Relaxed structures: F-43m BP(110) on F-43m AlAs(110)

3 cells of BP(110) on 2 of AlAs(110), with [1-1-2] along [001]; the film is strained by +2.2% and +2.2% in the plane and −0.5% along its normal. The learned potential PET-MAD placed the film on the substrate, for up to three pairs of terminations. DFT then relaxed up to 6 Å on each side of the interface, with the rest of the substrate held and the rest of the film rigid, and the same atoms of each slab alone.

The strained slab of F-43m BP(110) alone (42 B and 42 P atoms), relaxed in r2SCAN+rVV10:
84
Lattice="0 5.6672 0 -8.0146 0 0 0 0 34.56" pbc="T T F"
P -3.253 0.281 6.842
P -5.924 2.17 6.841
P -0.581 4.059 6.841
B -1.378 0.098 7.292
B -4.049 1.988 7.292
B -6.721 3.877 7.292
B -6.584 1.234 8.514
P -0.543 1.277 8.512
B -1.241 3.123 8.513
P -3.215 3.167 8.512
B -3.913 5.013 8.514
P -5.887 5.055 8.512
P -3.241 0.296 10.107
B -1.246 0.283 10.117
P -5.913 2.184 10.107
B -3.917 2.173 10.117
B -6.589 4.061 10.117
P -0.57 4.073 10.107
B -6.584 1.235 11.706
P -0.568 1.242 11.705
P -3.239 3.132 11.705
B -1.24 3.124 11.706
P -5.911 5.02 11.705
B -3.912 5.014 11.706
P -3.24 0.295 13.3
B -1.243 0.287 13.3
P -5.912 2.184 13.3
B -3.914 2.176 13.3
B -6.586 4.065 13.3
P -0.569 4.073 13.3
B -6.586 1.232 14.892
P -0.569 1.24 14.892
P -3.24 3.129 14.892
B -1.243 3.121 14.892
P -5.912 5.018 14.892
B -3.914 5.01 14.892
P -3.24 0.295 16.485
B -1.243 0.287 16.485
P -5.912 2.184 16.485
B -3.914 2.176 16.485
B -6.586 4.065 16.485
P -0.569 4.073 16.485
B -6.586 1.232 18.077
P -0.569 1.24 18.077
P -3.24 3.129 18.077
B -1.243 3.121 18.077
P -5.912 5.018 18.077
B -3.914 5.01 18.077
P -3.24 0.295 19.669
B -1.243 0.287 19.669
P -5.912 2.184 19.669
B -3.914 2.176 19.669
B -6.586 4.065 19.669
P -0.569 4.073 19.669
B -6.586 1.232 21.262
P -0.569 1.24 21.262
P -3.24 3.129 21.262
B -1.243 3.121 21.262
P -5.912 5.018 21.262
B -3.914 5.01 21.262
P -3.24 0.295 22.854
B -1.243 0.287 22.854
P -5.912 2.184 22.854
B -3.914 2.176 22.854
B -6.586 4.065 22.854
P -0.569 4.073 22.854
B -6.589 1.228 24.441
P -0.572 1.237 24.445
P -3.244 3.126 24.445
B -1.246 3.117 24.441
P -5.915 5.015 24.445
B -3.918 5.006 24.441
P -3.216 0.335 26.039
P -5.888 2.224 26.039
P -0.545 4.113 26.039
B -1.24 0.293 26.051
B -3.911 2.183 26.051
B -6.583 4.072 26.051
B -6.717 1.055 27.273
B -1.374 2.944 27.273
B -4.045 4.833 27.273
P -0.579 1.233 27.721
P -3.251 3.122 27.721
P -5.922 5.011 27.721
